Relaxed structures from a DFT study of atomic O adsorbed on α-quartz SiO2(10-10) with 7.6 vicinal silanols per nm²

They can include metastable forms and reference structures, such as a clean host or a free molecule. Learned potentials proposed many of the starting structures, and made any amorphous part.

A slab (H20O71Si30), relaxed in r2SCAN+rVV10 with the first 50 atoms held:
121
Lattice="11.1211 0 0 0.9374 11.7659 0 0 0 26" pbc="T T F"
O 2.27 1.44 5
O 9.13 3.794 5
O 4.869 6.147 5
O 11.729 8.5 5
O 7.468 10.853 5
H 1.326 1.627 5.058
H 8.186 3.98 5.058
H 3.925 6.333 5.058
H 10.785 8.686 5.058
H 6.524 11.04 5.058
H 9.507 0.821 5.15
H 5.245 3.174 5.15
H 0.985 5.527 5.15
H 7.845 7.88 5.15
H 3.584 10.234 5.15
O 10.154 1.363 5.607
O 5.894 3.716 5.607
O 1.633 6.069 5.607
O 8.493 8.422 5.607
O 4.232 10.776 5.607
Si 2.844 0.477 6.166
Si 9.704 2.83 6.166
Si 5.443 5.183 6.166
Si 1.182 7.536 6.166
Si 8.042 9.889 6.166
O 4.239 1.069 6.729
O 11.099 3.422 6.729
O 6.838 5.776 6.729
O 2.577 8.129 6.729
O 9.437 10.482 6.729
O 1.736 0.404 7.335
O 8.596 2.757 7.335
O 4.335 5.111 7.335
O 11.195 7.464 7.335
O 6.935 9.817 7.335
O 6.589 1.14 7.897
O 2.328 3.493 7.897
O 9.188 5.846 7.897
O 4.928 8.199 7.897
O 11.788 10.553 7.897
Si 5.005 1.33 8.123
Si 0.744 3.684 8.123
Si 7.604 6.037 8.123
Si 3.343 8.39 8.123
Si 10.203 10.743 8.123
Si 8.002 1.723 8.425
Si 3.741 4.076 8.425
Si 10.601 6.429 8.425
Si 6.34 8.782 8.425
Si 2.079 11.135 8.425
O 9.006 0.483 8.648
O 4.749 2.838 8.64
O 0.486 5.191 8.65
O 7.34 7.54 8.655
O 3.081 9.895 8.651
O 4.431 0.281 9.209
O 11.301 2.641 9.226
O 7.086 4.984 9.223
O 2.795 7.346 9.236
O 9.625 9.695 9.204
O 0.933 0.16 9.814
O 7.821 2.513 9.821
O 3.577 4.869 9.812
O 10.391 7.216 9.814
O 6.139 9.576 9.813
Si 0.491 1.595 10.413
Si 7.641 4.016 10.381
Si 3.244 6.33 10.41
Si 10.014 8.678 10.388
Si 5.745 11.031 10.403
O 9.04 4.579 10.982
O 4.566 6.926 11.132
O 11.315 9.252 11.152
O 7.024 11.627 11.194
O 10.281 1.394 11.312
O 1.688 2.171 11.329
O 8.734 8.551 11.361
O 4.463 10.862 11.365
O 2.034 6.147 11.461
O 6.558 4.028 11.565
O 4.526 2.584 11.821
O 2.541 9.327 12.356
O 9.363 11.608 12.416
O 11.204 4.688 12.47
Si 9.621 4.942 12.451
O 6.85 7.043 12.469
Si 0.962 9.583 12.528
Si 6.854 0.18 12.572
Si 9.867 0.546 12.631
Si 5.259 7.278 12.55
Si 5.882 3.055 12.654
Si 1.562 5.288 12.75
Si 8.315 7.695 12.669
Si 3.979 10.019 12.658
O 3.865 1.729 12.841
Si 2.357 2.415 12.775
O 9.356 6.475 12.849
O 5.032 8.826 12.932
O 11.878 11.139 12.902
O 6.766 1.744 12.957
O 2.496 4.002 13.034
O 8.968 3.961 13.591
O 4.676 6.306 13.726
O 11.56 8.616 13.735
O 7.224 11.008 13.781
O 9.982 1.494 13.942
H 9.55 2.375 13.909
O 1.642 1.596 13.973
H 8.104 4.175 13.967
H 5.303 4.709 14.03
H 3.75 6.405 14.01
O 8.517 8.595 13.997
H 10.629 8.67 14.008
H 8.035 9.445 14.048
O 4.022 10.911 14.002
H 0.674 1.62 14.113
O 5.733 3.828 14.051
O 1.723 6.222 14.063
H 1.261 7.085 14.054
H 6.301 11.109 14.057
H 3.469 11.708 14.089

A slab (H20O71Si30), relaxed in r2SCAN+rVV10 with the first 50 atoms held:
121
Lattice="11.1211 0 0 0.9374 11.7659 0 0 0 26" pbc="T T F"
O 2.27 1.44 5
O 9.13 3.794 5
O 4.869 6.147 5
O 11.729 8.5 5
O 7.468 10.853 5
H 1.326 1.627 5.058
H 8.186 3.98 5.058
H 3.925 6.333 5.058
H 10.785 8.686 5.058
H 6.524 11.04 5.058
H 9.507 0.821 5.15
H 5.245 3.174 5.15
H 0.985 5.527 5.15
H 7.845 7.88 5.15
H 3.584 10.234 5.15
O 10.154 1.363 5.607
O 5.894 3.716 5.607
O 1.633 6.069 5.607
O 8.493 8.422 5.607
O 4.232 10.776 5.607
Si 2.844 0.477 6.166
Si 9.704 2.83 6.166
Si 5.443 5.183 6.166
Si 1.182 7.536 6.166
Si 8.042 9.889 6.166
O 4.239 1.069 6.729
O 11.099 3.422 6.729
O 6.838 5.776 6.729
O 2.577 8.129 6.729
O 9.437 10.482 6.729
O 1.736 0.404 7.335
O 8.596 2.757 7.335
O 4.335 5.111 7.335
O 11.195 7.464 7.335
O 6.935 9.817 7.335
O 6.589 1.14 7.897
O 2.328 3.493 7.897
O 9.188 5.846 7.897
O 4.928 8.199 7.897
O 11.788 10.553 7.897
Si 5.005 1.33 8.123
Si 0.744 3.684 8.123
Si 7.604 6.037 8.123
Si 3.343 8.39 8.123
Si 10.203 10.743 8.123
Si 8.002 1.723 8.425
Si 3.741 4.076 8.425
Si 10.601 6.429 8.425
Si 6.34 8.782 8.425
Si 2.079 11.135 8.425
O 4.744 2.836 8.648
O 7.345 7.542 8.648
O 9.003 0.482 8.656
O 0.485 5.189 8.651
O 3.083 9.896 8.651
O 4.459 0.285 9.228
O 11.275 2.631 9.197
O 7.041 5 9.235
O 2.808 7.34 9.223
O 9.657 9.691 9.215
O 0.912 0.145 9.812
O 7.783 2.522 9.811
O 3.556 4.864 9.818
O 10.402 7.206 9.819
O 6.187 9.582 9.816
Si 0.507 1.6 10.38
Si 7.466 3.987 10.415
Si 3.291 6.348 10.399
Si 10.114 8.69 10.39
Si 5.837 11.047 10.411
O 4.652 6.923 11.066
O 11.475 9.24 11.069
O 1.789 2.158 11.18
O 8.788 4.553 11.152
O 7.146 11.658 11.155
O 10.342 1.452 11.344
O 8.899 8.609 11.44
O 4.588 10.872 11.413
O 6.25 3.866 11.493
O 2.121 6.281 11.496
O 11.22 4.726 12.108
O 6.973 7.033 12.316
O 4.067 1.988 12.358
O 2.665 9.313 12.369
O 9.498 11.562 12.423
Si 7 0.203 12.527
Si 9.666 4.925 12.454
Si 5.387 7.235 12.47
Si 1.083 9.584 12.469
Si 9.988 0.544 12.643
Si 2.497 2.471 12.585
Si 1.511 5.318 12.641
Si 8.41 7.686 12.674
Si 4.108 9.985 12.681
O 0.904 11.145 12.819
O 7.045 1.787 12.865
Si 6.176 3.135 12.934
O 2.466 4.046 12.89
O 9.432 6.46 12.892
O 5.131 8.759 12.929
O 4.676 2.745 13.484
O 4.938 6.179 13.638
O 9.333 3.952 13.719
O 11.613 8.649 13.672
O 7.301 11.092 13.747
O 1.919 1.571 13.806
H 9.807 2.369 13.94
O 10.147 1.444 13.976
H 0.975 1.6 14.049
O 1.475 6.121 14.036
H 4.032 6.173 13.971
H 1.103 7.024 14.021
O 8.48 8.559 14.033
H 10.696 8.767 13.962
H 8.032 9.427 14.043
O 4.199 10.89 14.017
H 6.362 11.179 13.974
H 3.71 11.736 14.039
O 6.723 4.096 14.129
H 8.443 4.076 14.11
H 6.195 4.915 14.212
